Relaxed point defects in ScBrH2 (P21/c)

Each is one defect in a periodic cell, named by the atoms that it adds and removes. Nearby atoms may have rearranged, and its site needn't be the most stable one. Unless it was free, the lattice is the bulk crystal's, which may come from another functional.

One Sc vacancy (Br16H32Sc15, net moment 1 μB), relaxed in r2SCAN:
63
Lattice="6.4379 -5.515 6.6202 12.8757 0 13.2405 -8.1421 5.515 6.5403" pbc="T T T"
H 0.726 -0.277 0.841
H 0.25 0.622 2.575
Sc -0.819 1.187 4.137
Br 1.722 -0.166 4.771
Br 4.422 -2.727 5.022
Br -2.623 2.628 5.515
H 5.91 -2.092 7.372
H -0.126 -0.348 7.437
H 7.004 -0.188 7.355
Sc -1.194 1.335 7.356
Sc 6.123 -4.059 7.505
Br 3.896 0.064 8.367
H -1.813 2.605 8.837
H 6.464 0.765 9.015
Sc 6.607 -1.158 9.051
H -0.684 0.65 9.14
H 5.717 -2.969 9.26
H 5.49 -0.671 10.498
Sc 5.538 1.244 10.609
Sc -1.742 1.307 10.646
H -0.695 3.019 10.677
Br 8.091 -0.011 10.952
H 6.99 -2.801 11.235
Br 0.808 -0.001 11.355
Br 3.567 2.806 11.674
Br 10.816 -2.66 11.775
H 6.798 -3.084 11.947
H 4.02 0.289 12.195
H 4.61 -0.187 12.31
Sc -1.32 4.063 12.303
H 6.028 1.849 12.449
H -1.189 2.098 12.389
Sc 12.295 -4.016 13.971
H 12.363 -2.035 13.983
H 5.865 -0.234 13.977
Sc 4.953 1.466 14.051
Br 7.46 -2.751 14.536
Br 0.4 2.795 14.543
Br 3.029 -0.007 15.076
Br 10.508 0.097 15.134
H 11.818 -2.976 15.682
Sc 13.028 -1.357 15.725
Sc 5.68 -1.199 15.701
H 5.596 0.746 15.742
H 4.467 2.546 15.656
H 4.593 -0.645 17.209
H 12.024 -0.782 17.285
Sc 4.605 1.335 17.294
H 5.787 2.976 17.318
H 13.129 -2.617 17.351
Br 7.146 -0.013 17.862
H 4.002 0.262 18.891
Sc 12.583 -1.582 19.017
H 11.579 0.122 19.004
H 5.217 2.075 18.996
Sc 5.25 4.07 18.976
H 11.496 -2.077 20.561
Br 6.785 2.685 21.145
Br 14.011 -2.894 21.266
Br 9.643 -0.018 21.679
Sc 12.098 -1.332 22.308
H 11.132 -0.676 23.869
H 10.621 0.276 25.587
